Relaxed crystal structures

Cs3CoI5 (Pnma), relaxed in r2SCAN+U+rVV10:
{"group": "Pnma", "cell": {"a": 9.864, "b": 11.607, "c": 14.483}, "sites": [["Cs", "4c", 0.0842, 0.25, 0.0469], ["Cs", "8d", 0.0785, 0.0129, 0.3267], ["Co", "4c", 0.1876, 0.25, 0.6051], ["I", "4c", 0.1395, 0.25, 0.7821], ["I", "4c", 0.3259, 0.25, 0.264], ["I", "4c", 0.4652, 0.25, 0.9921], ["I", "8d", 0.1913, 0.5578, 0.0628]]}

K3CoBr5 (Pnma), relaxed in r2SCAN+U+rVV10:
{"group": "Pnma", "cell": {"a": 8.743, "b": 10.121, "c": 12.882}, "sites": [["K", "4c", 0.0784, 0.25, 0.0449], ["K", "8d", 0.0855, 0.0202, 0.3283], ["Co", "4c", 0.1903, 0.25, 0.6078], ["Br", "4c", 0.131, 0.25, 0.7894], ["Br", "4c", 0.3328, 0.25, 0.2704], ["Br", "4c", 0.458, 0.25, 0.992], ["Br", "8d", 0.1862, 0.547, 0.0639]]}

Cs3CoCl5 (Pnma), relaxed in r2SCAN+U+rVV10:
{"group": "Pnma", "cell": {"a": 8.857, "b": 10.457, "c": 13.031}, "sites": [["Cs", "4c", 0.0959, 0.25, 0.0439], ["Cs", "8d", 0.0899, 0.0176, 0.3277], ["Co", "4c", 0.1933, 0.25, 0.6063], ["Cl", "4c", 0.14, 0.25, 0.7769], ["Cl", "4c", 0.3396, 0.25, 0.2622], ["Cl", "4c", 0.4755, 0.25, 0.9868], ["Cl", "8d", 0.1913, 0.5631, 0.0658]]}

K3CoCl5 (Pnma), relaxed in r2SCAN+U+rVV10:
{"group": "Pnma", "cell": {"a": 8.273, "b": 9.656, "c": 12.217}, "sites": [["K", "4c", 0.0856, 0.25, 0.044], ["K", "8d", 0.0892, 0.0225, 0.3291], ["Co", "4c", 0.1938, 0.25, 0.6083], ["Cl", "4c", 0.1317, 0.25, 0.7883], ["Cl", "4c", 0.3376, 0.25, 0.2703], ["Cl", "4c", 0.4613, 0.25, 0.99], ["Cl", "8d", 0.1864, 0.5483, 0.0652]]}

Cs3CoBr5 (Pnma), relaxed in r2SCAN+U+rVV10:
{"group": "Pnma", "cell": {"a": 9.251, "b": 10.919, "c": 13.601}, "sites": [["Cs", "4c", 0.0901, 0.25, 0.0454], ["Cs", "8d", 0.0851, 0.0156, 0.3273], ["Co", "4c", 0.1908, 0.25, 0.6056], ["Br", "4c", 0.1392, 0.25, 0.7795], ["Br", "4c", 0.3336, 0.25, 0.2625], ["Br", "4c", 0.4699, 0.25, 0.9893], ["Br", "8d", 0.1913, 0.5602, 0.0643]]}

Rb3CoBr5 (Pnma), relaxed in r2SCAN+U+rVV10:
{"group": "Pnma", "cell": {"a": 8.931, "b": 10.48, "c": 13.174}, "sites": [["Rb", "4c", 0.0841, 0.25, 0.0465], ["Rb", "8d", 0.0838, 0.0174, 0.3281], ["Co", "4c", 0.1908, 0.25, 0.6068], ["Br", "4c", 0.1351, 0.25, 0.7854], ["Br", "4c", 0.3308, 0.25, 0.2658], ["Br", "4c", 0.4624, 0.25, 0.9906], ["Br", "8d", 0.1881, 0.5531, 0.0638]]}

Rb3CoI5 (Pnma), relaxed in r2SCAN+U+rVV10:
{"group": "Pnma", "cell": {"a": 9.609, "b": 11.176, "c": 14.126}, "sites": [["Rb", "4c", 0.0784, 0.25, 0.0482], ["Rb", "8d", 0.0772, 0.0144, 0.3272], ["Co", "4c", 0.1871, 0.25, 0.6063], ["I", "4c", 0.1357, 0.25, 0.7868], ["I", "4c", 0.3232, 0.25, 0.2674], ["I", "4c", 0.4596, 0.25, 0.9932], ["I", "8d", 0.1879, 0.5522, 0.0625]]}

K3CoI5 (Pnma), relaxed in r2SCAN+U+rVV10:
{"group": "Pnma", "cell": {"a": 9.497, "b": 10.793, "c": 13.898}, "sites": [["K", "4c", 0.0711, 0.25, 0.046], ["K", "8d", 0.0791, 0.017, 0.3267], ["Co", "4c", 0.1865, 0.25, 0.6075], ["I", "4c", 0.1332, 0.25, 0.7901], ["I", "4c", 0.3262, 0.25, 0.2717], ["I", "4c", 0.4576, 0.25, 0.994], ["I", "8d", 0.1852, 0.5469, 0.0633]]}
